Relaxed structures from a DFT study of an adlayer of atomic Cl on Mo/Si-terminated tetragonal MoSi2(110)

They can include metastable forms and reference structures, such as a clean host or a free molecule. Learned potentials proposed many of the starting structures, and made any amorphous part.

A slab (Cl9Mo28Si56), relaxed in rev-vdW-DF2 with the first 42 atoms held:
93
Lattice="12.0174 0 0 -6.0044 10.4182 0 0 0 22.5" pbc="T T F"
Si 10.746 0.245 6
Mo 8.155 0.744 6
Si 5.564 1.243 6
Si 3.021 1.733 6
Mo 0.43 2.232 6
Si 9.857 2.732 6
Si 7.314 3.222 6
Mo 4.723 3.721 6
Si 2.132 4.22 6
Si -0.411 4.71 6
Mo -3.002 5.209 6
Si 6.424 5.708 6
Si 3.881 6.198 6
Mo 1.29 6.697 6
Si -1.301 7.197 6
Si -3.844 7.686 6
Mo 5.583 8.186 6
Si 2.992 8.685 6
Si 0.449 9.175 6
Mo -2.142 9.674 6
Si -4.733 10.173 6
Mo 0 0 8.274
Si 9.426 0.499 8.274
Si 6.884 0.989 8.274
Mo 4.293 1.488 8.274
Si 1.702 1.988 8.274
Si -0.841 2.477 8.274
Mo 8.585 2.977 8.274
Si 5.994 3.476 8.274
Si 3.451 3.966 8.274
Mo 0.86 4.465 8.274
Si -1.731 4.964 8.274
Si 7.744 5.454 8.274
Mo 5.153 5.953 8.274
Si 2.562 6.452 8.274
Si 0.019 6.942 8.274
Mo -2.572 7.441 8.274
Si 6.854 7.941 8.274
Si 4.312 8.431 8.274
Mo 1.721 8.93 8.274
Si -0.871 9.429 8.274
Si -3.413 9.919 8.274
Si 10.756 0.252 10.543
Mo 8.161 0.728 10.544
Mo 0.431 2.264 10.509
Mo 4.725 3.713 10.545
Si 2.134 4.226 10.538
Si -0.411 4.713 10.53
Mo 1.29 6.696 10.507
Mo 5.58 8.174 10.535
Si 2.992 8.688 10.538
Si 0.446 9.167 10.545
Mo -2.15 9.674 10.534
Si -4.745 10.178 10.542
Si 5.542 1.238 10.564
Si 3.025 1.735 10.577
Si 9.844 2.735 10.588
Si 7.331 3.205 10.588
Mo 9.011 5.206 10.552
Si 6.423 5.707 10.585
Si 3.886 6.199 10.554
Si -1.306 7.194 10.554
Si -3.852 7.681 10.591
Mo 0.023 0.035 12.694
Si 6.847 0.962 12.72
Si 3.407 3.978 12.744
Si -1.673 4.957 12.734
Si 4.268 8.397 12.737
Si 1.659 1.982 12.758
Si -0.811 2.456 12.777
Mo 8.588 2.946 12.84
Mo 0.869 4.497 12.803
Mo 5.122 5.94 12.789
Si 2.533 6.452 12.77
Si 0.038 6.926 12.764
Mo -2.538 7.433 12.79
Mo 1.704 8.886 12.788
Si -0.848 9.396 12.754
Si -3.456 9.863 12.85
Si 9.494 0.411 12.901
Mo 4.269 1.472 12.855
Si 6.011 3.486 12.883
Si 7.717 5.511 12.943
Si 6.849 7.948 13.007
Cl 3.189 0.315 14.86
Cl 9.105 1.392 14.876
Cl 5.313 2.629 14.888
Cl 8.223 4.478 14.89
Cl 6.219 9.092 14.925
Cl 0.876 4.449 15.176
Cl 4.896 5.949 15.184
Cl -2.308 7.416 15.182
Cl 1.576 8.83 15.172

A slab (Cl9Mo28Si56), relaxed in rev-vdW-DF2 with the first 42 atoms held:
93
Lattice="12.0174 0 0 -6.0044 10.4182 0 0 0 22.5" pbc="T T F"
Si 10.746 0.245 6
Mo 8.155 0.744 6
Si 5.564 1.243 6
Si 3.021 1.733 6
Mo 0.43 2.232 6
Si 9.857 2.732 6
Si 7.314 3.222 6
Mo 4.723 3.721 6
Si 2.132 4.22 6
Si -0.411 4.71 6
Mo -3.002 5.209 6
Si 6.424 5.708 6
Si 3.881 6.198 6
Mo 1.29 6.697 6
Si -1.301 7.197 6
Si -3.844 7.686 6
Mo 5.583 8.186 6
Si 2.992 8.685 6
Si 0.449 9.175 6
Mo -2.142 9.674 6
Si -4.733 10.173 6
Mo 0 0 8.274
Si 9.426 0.499 8.274
Si 6.884 0.989 8.274
Mo 4.293 1.488 8.274
Si 1.702 1.988 8.274
Si -0.841 2.477 8.274
Mo 8.585 2.977 8.274
Si 5.994 3.476 8.274
Si 3.451 3.966 8.274
Mo 0.86 4.465 8.274
Si -1.731 4.964 8.274
Si 7.744 5.454 8.274
Mo 5.153 5.953 8.274
Si 2.562 6.452 8.274
Si 0.019 6.942 8.274
Mo -2.572 7.441 8.274
Si 6.854 7.941 8.274
Si 4.312 8.431 8.274
Mo 1.721 8.93 8.274
Si -0.871 9.429 8.274
Si -3.413 9.919 8.274
Si 10.752 0.251 10.546
Mo 0.43 2.247 10.522
Mo 4.726 3.719 10.549
Si 2.132 4.223 10.533
Si -0.408 4.712 10.531
Mo -3.004 5.214 10.545
Mo 1.296 6.694 10.507
Si -1.299 7.195 10.548
Mo 5.584 8.188 10.532
Si 0.447 9.167 10.54
Mo -2.151 9.671 10.535
Mo 8.159 0.729 10.552
Si 5.535 1.24 10.563
Si 3.028 1.732 10.586
Si 9.844 2.739 10.59
Si 7.331 3.208 10.586
Si 6.425 5.701 10.571
Si 3.887 6.205 10.552
Si -3.846 7.684 10.58
Si 2.996 8.688 10.563
Si -4.733 10.178 10.554
Si 6.819 0.969 12.716
Si 3.401 3.994 12.735
Si -1.672 4.967 12.735
Si -0.844 9.386 12.742
Mo 0.001 0.014 12.767
Si 1.657 1.991 12.765
Si -0.813 2.488 12.786
Mo 8.58 2.963 12.829
Mo 0.874 4.496 12.802
Mo 5.134 5.975 12.792
Si 2.553 6.475 12.768
Si 0.042 6.927 12.758
Mo -2.533 7.435 12.782
Si 6.836 7.948 12.816
Si 4.326 8.418 12.797
Mo 1.699 8.882 12.796
Si 9.471 0.429 12.889
Mo 4.268 1.482 12.859
Si 6.023 3.501 12.88
Si 7.722 5.513 12.936
Si -3.458 9.862 12.923
Cl 8.992 1.407 14.84
Cl 3.273 0.283 14.883
Cl 5.275 2.705 14.881
Cl 8.24 4.5 14.884
Cl 0.882 4.523 15.178
Cl 4.931 6.009 15.185
Cl -2.355 7.431 15.173
Cl 1.653 8.812 15.175
Cl 5.962 10.21 15.178

A slab (Cl9Mo28Si56), relaxed in rev-vdW-DF2 with the first 42 atoms held:
93
Lattice="12.0174 0 0 -6.0044 10.4182 0 0 0 22.5" pbc="T T F"
Si 10.746 0.245 6
Mo 8.155 0.744 6
Si 5.564 1.243 6
Si 3.021 1.733 6
Mo 0.43 2.232 6
Si 9.857 2.732 6
Si 7.314 3.222 6
Mo 4.723 3.721 6
Si 2.132 4.22 6
Si -0.411 4.71 6
Mo -3.002 5.209 6
Si 6.424 5.708 6
Si 3.881 6.198 6
Mo 1.29 6.697 6
Si -1.301 7.197 6
Si -3.844 7.686 6
Mo 5.583 8.186 6
Si 2.992 8.685 6
Si 0.449 9.175 6
Mo -2.142 9.674 6
Si -4.733 10.173 6
Mo 0 0 8.274
Si 9.426 0.499 8.274
Si 6.884 0.989 8.274
Mo 4.293 1.488 8.274
Si 1.702 1.988 8.274
Si -0.841 2.477 8.274
Mo 8.585 2.977 8.274
Si 5.994 3.476 8.274
Si 3.451 3.966 8.274
Mo 0.86 4.465 8.274
Si -1.731 4.964 8.274
Si 7.744 5.454 8.274
Mo 5.153 5.953 8.274
Si 2.562 6.452 8.274
Si 0.019 6.942 8.274
Mo -2.572 7.441 8.274
Si 6.854 7.941 8.274
Si 4.312 8.431 8.274
Mo 1.721 8.93 8.274
Si -0.871 9.429 8.274
Si -3.413 9.919 8.274
Si 10.755 0.239 10.54
Mo 8.157 0.74 10.536
Mo 0.431 2.246 10.513
Mo 4.733 3.723 10.536
Si 2.127 4.22 10.547
Mo -3 5.211 10.527
Si 3.884 6.197 10.545
Mo 1.286 6.694 10.538
Mo 5.583 8.165 10.515
Mo -2.148 9.679 10.54
Si -4.736 10.177 10.546
Si 5.546 1.243 10.573
Si 3.043 1.736 10.556
Si 9.865 2.727 10.577
Si 7.317 3.222 10.557
Si -0.413 4.707 10.578
Si 6.429 5.702 10.563
Si -1.298 7.198 10.556
Si -3.847 7.692 10.568
Si 2.983 8.68 10.585
Si 0.466 9.175 10.571
Si 6.856 1.019 12.731
Si 1.713 2.003 12.685
Si 3.434 4.007 12.744
Si 2.604 6.454 12.744
Si -0.855 9.414 12.733
Mo 5.991 10.416 12.699
Si 9.466 0.541 12.838
Mo 8.589 2.994 12.779
Mo 0.883 4.471 12.8
Si -1.755 4.958 12.799
Si 7.765 5.482 12.783
Mo 5.157 5.961 12.797
Mo -2.582 7.441 12.774
Si 6.818 7.979 12.822
Si 4.36 8.454 12.776
Mo 4.287 1.508 12.858
Si 6.044 3.519 12.917
Si -0.033 6.905 12.919
Mo 1.72 8.931 12.854
Si -3.496 9.89 12.916
Si -0.833 2.507 13.011
Cl 3.216 0.304 14.887
Cl -0.278 1.316 14.914
Cl 5.296 2.7 14.896
Cl 0.693 7.74 14.889
Cl 2.763 10.132 14.854
Cl 8.658 3.126 15.188
Cl 1.014 4.457 15.187
Cl 5.149 6.043 15.18
Cl -2.793 7.38 15.178

A slab (Cl11Mo28Si56), relaxed in rev-vdW-DF2 with the first 42 atoms held:
95
Lattice="12.0174 0 0 -6.0044 10.4182 0 0 0 22.5" pbc="T T F"
Si 10.746 0.245 6
Mo 8.155 0.744 6
Si 5.564 1.243 6
Si 3.021 1.733 6
Mo 0.43 2.232 6
Si 9.857 2.732 6
Si 7.314 3.222 6
Mo 4.723 3.721 6
Si 2.132 4.22 6
Si -0.411 4.71 6
Mo -3.002 5.209 6
Si 6.424 5.708 6
Si 3.881 6.198 6
Mo 1.29 6.697 6
Si -1.301 7.197 6
Si -3.844 7.686 6
Mo 5.583 8.186 6
Si 2.992 8.685 6
Si 0.449 9.175 6
Mo -2.142 9.674 6
Si -4.733 10.173 6
Mo 0 0 8.274
Si 9.426 0.499 8.274
Si 6.884 0.989 8.274
Mo 4.293 1.488 8.274
Si 1.702 1.988 8.274
Si -0.841 2.477 8.274
Mo 8.585 2.977 8.274
Si 5.994 3.476 8.274
Si 3.451 3.966 8.274
Mo 0.86 4.465 8.274
Si -1.731 4.964 8.274
Si 7.744 5.454 8.274
Mo 5.153 5.953 8.274
Si 2.562 6.452 8.274
Si 0.019 6.942 8.274
Mo -2.572 7.441 8.274
Si 6.854 7.941 8.274
Si 4.312 8.431 8.274
Mo 1.721 8.93 8.274
Si -0.871 9.429 8.274
Si -3.413 9.919 8.274
Mo 8.172 0.741 10.518
Mo 0.419 2.236 10.547
Si 7.311 3.21 10.546
Mo 4.724 3.702 10.521
Si 2.098 4.207 10.546
Mo -3.003 5.218 10.523
Mo 1.29 6.698 10.525
Mo 5.579 8.184 10.531
Si 0.465 9.19 10.526
Mo -2.136 9.684 10.526
Si -4.727 10.182 10.549
Si 10.747 0.246 10.566
Si 5.588 1.251 10.581
Si 3.014 1.722 10.563
Si 9.854 2.739 10.554
Si -0.406 4.714 10.562
Si 6.403 5.714 10.557
Si 3.889 6.189 10.571
Si -1.319 7.204 10.559
Si -3.829 7.683 10.552
Si 2.995 8.678 10.558
Mo 8.562 2.989 12.749
Si 3.417 3.949 12.663
Si 7.693 5.455 12.709
Si -0.017 6.942 12.709
Si 6.894 7.959 12.701
Si -0.816 9.46 12.691
Mo -5.977 10.411 12.745
Si 9.397 0.508 12.811
Mo 0.856 4.472 12.802
Si -1.726 4.927 12.828
Mo 5.146 5.938 12.806
Mo 1.711 8.926 12.762
Mo 4.312 1.465 12.856
Si 1.75 1.963 12.945
Si -0.911 2.405 12.899
Si 6.013 3.433 12.879
Si 2.589 6.473 12.852
Mo -2.583 7.451 12.854
Si 4.289 8.509 12.901
Si -3.417 9.94 12.874
Si 6.947 0.962 13.003
Cl -0.172 3.26 14.825
Cl 1.918 5.607 14.848
Cl -2.11 5.963 14.846
Cl 4.809 7.476 14.832
Cl 5.827 1.087 14.942
Cl 2.822 1.924 14.949
Cl 5.56 4.441 14.855
Cl -3.011 8.938 14.886
Cl 11.895 0.038 15.165
Cl 8.593 2.963 15.173
Cl 1.67 8.832 15.17

A slab (Cl11Mo28Si56), relaxed in rev-vdW-DF2 with the first 42 atoms held:
95
Lattice="12.0174 0 0 -6.0044 10.4182 0 0 0 22.5" pbc="T T F"
Si 10.746 0.245 6
Mo 8.155 0.744 6
Si 5.564 1.243 6
Si 3.021 1.733 6
Mo 0.43 2.232 6
Si 9.857 2.732 6
Si 7.314 3.222 6
Mo 4.723 3.721 6
Si 2.132 4.22 6
Si -0.411 4.71 6
Mo -3.002 5.209 6
Si 6.424 5.708 6
Si 3.881 6.198 6
Mo 1.29 6.697 6
Si -1.301 7.197 6
Si -3.844 7.686 6
Mo 5.583 8.186 6
Si 2.992 8.685 6
Si 0.449 9.175 6
Mo -2.142 9.674 6
Si -4.733 10.173 6
Mo 0 0 8.274
Si 9.426 0.499 8.274
Si 6.884 0.989 8.274
Mo 4.293 1.488 8.274
Si 1.702 1.988 8.274
Si -0.841 2.477 8.274
Mo 8.585 2.977 8.274
Si 5.994 3.476 8.274
Si 3.451 3.966 8.274
Mo 0.86 4.465 8.274
Si -1.731 4.964 8.274
Si 7.744 5.454 8.274
Mo 5.153 5.953 8.274
Si 2.562 6.452 8.274
Si 0.019 6.942 8.274
Mo -2.572 7.441 8.274
Si 6.854 7.941 8.274
Si 4.312 8.431 8.274
Mo 1.721 8.93 8.274
Si -0.871 9.429 8.274
Si -3.413 9.919 8.274
Mo 8.156 0.73 10.53
Si 5.542 1.242 10.548
Mo 0.428 2.243 10.525
Mo 4.733 3.711 10.519
Si -0.38 4.723 10.541
Mo -3.006 5.229 10.53
Si 6.423 5.714 10.548
Si 3.883 6.201 10.546
Mo 1.303 6.694 10.529
Mo 5.572 8.19 10.524
Si 0.446 9.159 10.534
Mo -2.154 9.669 10.534
Si -4.739 10.165 10.549
Si 10.748 0.251 10.558
Si 3.035 1.738 10.559
Si 9.844 2.737 10.572
Si 7.326 3.209 10.566
Si 2.124 4.224 10.552
Si -1.293 7.196 10.559
Si -3.861 7.689 10.593
Si 2.996 8.681 10.567
Si 6.84 0.975 12.683
Si 1.725 1.983 12.712
Si 3.435 4.005 12.693
Si -1.684 4.974 12.658
Mo 5.168 5.942 12.749
Si -0.852 9.388 12.72
Mo 0.014 0.012 12.757
Mo 8.583 2.968 12.784
Si 6.029 3.482 12.849
Mo 0.867 4.473 12.822
Si 4.345 8.424 12.812
Mo 1.691 8.912 12.753
Si 9.457 0.395 12.909
Mo 4.286 1.501 12.865
Si -0.875 2.462 12.86
Si 7.726 5.488 12.866
Si 2.625 6.505 12.891
Mo -2.564 7.464 12.864
Si -3.441 9.904 12.863
Si -0.006 6.968 12.961
Si 6.798 7.957 13.005
Cl 8.913 1.428 14.815
Cl 8.297 4.495 14.831
Cl 1.962 5.589 14.845
Cl 3.319 0.316 14.876
Cl 5.322 2.676 14.874
Cl -0.179 3.309 14.857
Cl -4.118 7.758 14.944
Cl -1.059 7.076 14.962
Cl 11.969 0.029 15.179
Cl 5.149 5.936 15.173
Cl 1.784 8.89 15.165

A slab (Cl11Mo28Si56), relaxed in rev-vdW-DF2 with the first 42 atoms held:
95
Lattice="12.0174 0 0 -6.0044 10.4182 0 0 0 22.5" pbc="T T F"
Si 10.746 0.245 6
Mo 8.155 0.744 6
Si 5.564 1.243 6
Si 3.021 1.733 6
Mo 0.43 2.232 6
Si 9.857 2.732 6
Si 7.314 3.222 6
Mo 4.723 3.721 6
Si 2.132 4.22 6
Si -0.411 4.71 6
Mo -3.002 5.209 6
Si 6.424 5.708 6
Si 3.881 6.198 6
Mo 1.29 6.697 6
Si -1.301 7.197 6
Si -3.844 7.686 6
Mo 5.583 8.186 6
Si 2.992 8.685 6
Si 0.449 9.175 6
Mo -2.142 9.674 6
Si -4.733 10.173 6
Mo 0 0 8.274
Si 9.426 0.499 8.274
Si 6.884 0.989 8.274
Mo 4.293 1.488 8.274
Si 1.702 1.988 8.274
Si -0.841 2.477 8.274
Mo 8.585 2.977 8.274
Si 5.994 3.476 8.274
Si 3.451 3.966 8.274
Mo 0.86 4.465 8.274
Si -1.731 4.964 8.274
Si 7.744 5.454 8.274
Mo 5.153 5.953 8.274
Si 2.562 6.452 8.274
Si 0.019 6.942 8.274
Mo -2.572 7.441 8.274
Si 6.854 7.941 8.274
Si 4.312 8.431 8.274
Mo 1.721 8.93 8.274
Si -0.871 9.429 8.274
Si -3.413 9.919 8.274
Mo 8.154 0.758 10.509
Si 5.568 1.24 10.546
Mo 0.437 2.228 10.54
Si 9.864 2.743 10.538
Si 7.306 3.211 10.538
Mo 4.716 3.725 10.54
Si -0.415 4.713 10.546
Mo 9.016 5.196 10.509
Mo 1.293 6.703 10.523
Si -1.317 7.199 10.548
Si 0.466 9.172 10.548
Mo -2.145 9.668 10.523
Si 10.771 0.256 10.56
Si 3.023 1.73 10.564
Si 2.13 4.223 10.564
Si 6.399 5.698 10.56
Si 3.888 6.213 10.576
Si -3.832 7.668 10.561
Mo 5.583 8.186 10.575
Si 2.98 8.703 10.561
Si -4.739 10.158 10.576
Si 9.445 0.549 12.7
Mo 4.311 1.473 12.745
Mo 0.842 4.48 12.745
Si 7.726 5.404 12.7
Si -0.037 6.937 12.705
Si -0.814 9.434 12.705
Mo 0.017 0.009 12.842
Si -0.866 2.493 12.754
Mo 8.585 2.977 12.76
Si 6.019 3.46 12.754
Mo 5.136 5.944 12.842
Si 2.555 6.425 12.848
Mo -2.568 7.408 12.795
Si 6.933 7.924 12.83
Si 4.233 8.447 12.831
Mo 1.717 8.963 12.795
Si -3.407 9.946 12.847
Si 6.866 1.051 12.9
Si 1.746 2.038 12.918
Si 3.407 3.915 12.918
Si -1.713 4.902 12.9
Cl 7.271 0.023 14.846
Cl -2.119 5.93 14.846
Cl 2.036 7.428 14.837
Cl -2.888 8.943 14.837
Cl 1.002 1.241 14.873
Cl 4.15 4.712 14.873
Cl 6.351 6.887 14.865
Cl 4.816 9.484 14.865
Cl 4.356 1.514 15.163
Cl 8.588 2.975 15.166
Cl 0.796 4.439 15.163

A slab (Cl11Mo28Si56), relaxed in rev-vdW-DF2 with the first 42 atoms held:
95
Lattice="12.0174 0 0 -6.0044 10.4182 0 0 0 22.5" pbc="T T F"
Si 10.746 0.245 6
Mo 8.155 0.744 6
Si 5.564 1.243 6
Si 3.021 1.733 6
Mo 0.43 2.232 6
Si 9.857 2.732 6
Si 7.314 3.222 6
Mo 4.723 3.721 6
Si 2.132 4.22 6
Si -0.411 4.71 6
Mo -3.002 5.209 6
Si 6.424 5.708 6
Si 3.881 6.198 6
Mo 1.29 6.697 6
Si -1.301 7.197 6
Si -3.844 7.686 6
Mo 5.583 8.186 6
Si 2.992 8.685 6
Si 0.449 9.175 6
Mo -2.142 9.674 6
Si -4.733 10.173 6
Mo 0 0 8.274
Si 9.426 0.499 8.274
Si 6.884 0.989 8.274
Mo 4.293 1.488 8.274
Si 1.702 1.988 8.274
Si -0.841 2.477 8.274
Mo 8.585 2.977 8.274
Si 5.994 3.476 8.274
Si 3.451 3.966 8.274
Mo 0.86 4.465 8.274
Si -1.731 4.964 8.274
Si 7.744 5.454 8.274
Mo 5.153 5.953 8.274
Si 2.562 6.452 8.274
Si 0.019 6.942 8.274
Mo -2.572 7.441 8.274
Si 6.854 7.941 8.274
Si 4.312 8.431 8.274
Mo 1.721 8.93 8.274
Si -0.871 9.429 8.274
Si -3.413 9.919 8.274
Mo 8.162 0.758 10.528
Si 5.572 1.238 10.547
Mo 0.44 2.226 10.544
Si 9.859 2.746 10.539
Si 7.318 3.224 10.549
Si -0.421 4.716 10.542
Mo -2.998 5.202 10.518
Mo 1.296 6.706 10.515
Si -1.311 7.202 10.544
Si -3.818 7.66 10.527
Mo 5.572 8.177 10.531
Mo -2.14 9.667 10.519
Si 10.771 0.245 10.567
Si 3.026 1.725 10.561
Mo 4.713 3.729 10.553
Si 2.127 4.226 10.557
Si 6.418 5.688 10.597
Si 3.883 6.213 10.553
Si 2.988 8.701 10.577
Si 0.471 9.174 10.562
Si -4.74 10.161 10.568
Si 6.914 7.916 12.633
Si 9.472 0.539 12.719
Mo 4.31 1.449 12.747
Si -0.882 2.508 12.735
Si 6.035 3.462 12.741
Mo 0.839 4.488 12.733
Si -0.028 6.941 12.695
Si -0.829 9.409 12.726
Mo 8.591 3 12.778
Mo 5.151 5.947 12.843
Si 2.557 6.428 12.831
Mo -2.573 7.435 12.795
Mo 1.74 8.947 12.814
Si -3.41 9.945 12.849
Mo -5.987 10.389 12.823
Si 6.87 1.046 12.893
Si 1.738 2.018 12.902
Si 3.375 3.873 12.901
Si -1.72 4.93 12.891
Si 7.708 5.426 12.95
Si 4.282 8.386 12.903
Cl 7.289 0.029 14.846
Cl 0.915 1.28 14.847
Cl 4.059 4.667 14.828
Cl -1.985 6.005 14.85
Cl -3.083 8.921 14.844
Cl 6.691 6.129 14.934
Cl 2.055 7.429 14.852
Cl 5.035 9.208 14.899
Cl 4.336 1.486 15.161
Cl 8.679 2.965 15.184
Cl 0.801 4.44 15.152

A slab (Cl12Mo28Si56), relaxed in rev-vdW-DF2 with the first 42 atoms held:
96
Lattice="12.0174 0 0 -6.0044 10.4182 0 0 0 22.5" pbc="T T F"
Si 10.746 0.245 6
Mo 8.155 0.744 6
Si 5.564 1.243 6
Si 3.021 1.733 6
Mo 0.43 2.232 6
Si 9.857 2.732 6
Si 7.314 3.222 6
Mo 4.723 3.721 6
Si 2.132 4.22 6
Si -0.411 4.71 6
Mo -3.002 5.209 6
Si 6.424 5.708 6
Si 3.881 6.198 6
Mo 1.29 6.697 6
Si -1.301 7.197 6
Si -3.844 7.686 6
Mo 5.583 8.186 6
Si 2.992 8.685 6
Si 0.449 9.175 6
Mo -2.142 9.674 6
Si -4.733 10.173 6
Mo 0 0 8.274
Si 9.426 0.499 8.274
Si 6.884 0.989 8.274
Mo 4.293 1.488 8.274
Si 1.702 1.988 8.274
Si -0.841 2.477 8.274
Mo 8.585 2.977 8.274
Si 5.994 3.476 8.274
Si 3.451 3.966 8.274
Mo 0.86 4.465 8.274
Si -1.731 4.964 8.274
Si 7.744 5.454 8.274
Mo 5.153 5.953 8.274
Si 2.562 6.452 8.274
Si 0.019 6.942 8.274
Mo -2.572 7.441 8.274
Si 6.854 7.941 8.274
Si 4.312 8.431 8.274
Mo 1.721 8.93 8.274
Si -0.871 9.429 8.274
Si -3.413 9.919 8.274
Si 3.035 1.732 10.542
Mo 0.43 2.226 10.519
Si 7.351 3.237 10.544
Mo 4.723 3.743 10.507
Si 2.135 4.228 10.542
Mo -2.988 5.201 10.543
Mo 1.276 6.705 10.543
Si -3.846 7.678 10.542
Mo 5.583 8.163 10.507
Si 2.954 8.669 10.544
Mo -2.142 9.681 10.519
Si -4.747 10.175 10.542
Si 10.757 0.231 10.557
Mo 8.155 0.744 10.562
Si 5.553 1.257 10.557
Si 9.854 2.717 10.57
Si -0.407 4.706 10.56
Si 6.44 5.717 10.555
Si 3.865 6.189 10.555
Si -1.305 7.2 10.56
Si 0.452 9.19 10.57
Si 6.024 3.499 12.647
Si 4.282 8.407 12.647
Si 1.761 1.98 12.703
Mo 0.891 4.449 12.736
Mo -2.602 7.457 12.736
Si -3.472 9.925 12.703
Si 9.508 0.499 12.832
Si 6.803 0.989 12.832
Mo 4.287 1.523 12.78
Si -0.833 2.515 12.835
Mo 8.59 2.977 12.819
Mo 5.153 5.953 12.84
Mo 1.716 8.929 12.819
Si -0.878 9.391 12.835
Mo 6.019 10.382 12.78
Si 3.438 4.005 12.861
Si -1.675 5.008 12.902
Si 7.719 5.466 12.933
Si 2.587 6.44 12.933
Si -0.036 6.898 12.902
Si 6.868 7.901 12.861
Cl -0.3 1.499 14.812
Cl 7.373 2.028 14.843
Cl 3.884 3.019 14.84
Cl 6.422 8.887 14.84
Cl 2.933 9.878 14.843
Cl -1.411 10.407 14.811
Cl -2.37 4.164 14.851
Cl 6.637 5.519 14.927
Cl 3.669 6.387 14.927
Cl 0.659 7.742 14.851
Cl 0.888 4.475 15.16
Cl -2.599 7.431 15.16

A slab (Cl12Mo28Si56), relaxed in rev-vdW-DF2 with the first 42 atoms held:
96
Lattice="12.0174 0 0 -6.0044 10.4182 0 0 0 22.5" pbc="T T F"
Si 10.746 0.245 6
Mo 8.155 0.744 6
Si 5.564 1.243 6
Si 3.021 1.733 6
Mo 0.43 2.232 6
Si 9.857 2.732 6
Si 7.314 3.222 6
Mo 4.723 3.721 6
Si 2.132 4.22 6
Si -0.411 4.71 6
Mo -3.002 5.209 6
Si 6.424 5.708 6
Si 3.881 6.198 6
Mo 1.29 6.697 6
Si -1.301 7.197 6
Si -3.844 7.686 6
Mo 5.583 8.186 6
Si 2.992 8.685 6
Si 0.449 9.175 6
Mo -2.142 9.674 6
Si -4.733 10.173 6
Mo 0 0 8.274
Si 9.426 0.499 8.274
Si 6.884 0.989 8.274
Mo 4.293 1.488 8.274
Si 1.702 1.988 8.274
Si -0.841 2.477 8.274
Mo 8.585 2.977 8.274
Si 5.994 3.476 8.274
Si 3.451 3.966 8.274
Mo 0.86 4.465 8.274
Si -1.731 4.964 8.274
Si 7.744 5.454 8.274
Mo 5.153 5.953 8.274
Si 2.562 6.452 8.274
Si 0.019 6.942 8.274
Mo -2.572 7.441 8.274
Si 6.854 7.941 8.274
Si 4.312 8.431 8.274
Mo 1.721 8.93 8.274
Si -0.871 9.429 8.274
Si -3.413 9.919 8.274
Mo 8.16 0.731 10.524
Si 5.542 1.247 10.542
Mo 0.412 2.238 10.495
Mo 4.737 3.722 10.526
Si -0.385 4.709 10.537
Mo -3.018 5.239 10.512
Si 6.421 5.722 10.544
Si 3.875 6.19 10.545
Mo 1.299 6.682 10.532
Mo 5.571 8.199 10.507
Si 0.455 9.155 10.535
Si -4.757 10.195 10.529
Si 10.748 0.258 10.557
Si 3.012 1.741 10.632
Si 9.854 2.739 10.572
Si 7.33 3.21 10.556
Si 2.107 4.193 10.562
Si -1.293 7.192 10.571
Si -3.868 7.691 10.582
Si 2.998 8.674 10.559
Mo -2.145 9.646 10.555
Si -1.699 4.973 12.634
Si 6.856 0.948 12.67
Si 3.393 3.933 12.669
Mo 5.157 5.971 12.741
Si -3.512 10.054 12.658
Mo 4.365 1.473 12.801
Si -0.791 2.451 12.821
Mo 8.589 2.999 12.772
Si 6.064 3.508 12.82
Mo 0.842 4.457 12.836
Si 4.34 8.429 12.774
Mo 1.711 8.894 12.751
Si -0.81 9.354 12.806
Mo 5.993 10.417 12.779
Si 9.436 0.425 12.879
Si 7.7 5.49 12.855
Si 2.62 6.48 12.907
Mo -2.593 7.414 12.86
Si -0.001 6.921 12.964
Si 6.82 7.958 12.962
Si 1.831 1.981 13.494
Cl 8.812 1.454 14.79
Cl 5.229 2.873 14.786
Cl 8.244 4.519 14.838
Cl 1.987 5.543 14.85
Cl -1.461 10.224 14.757
Cl -0.48 3.57 14.858
Cl -4.079 7.889 14.917
Cl -1.095 6.99 14.953
Cl 5.16 6.068 15.151
Cl 1.819 8.851 15.154
Cl 5.649 10.247 15.165
Cl 2.143 1.937 15.579
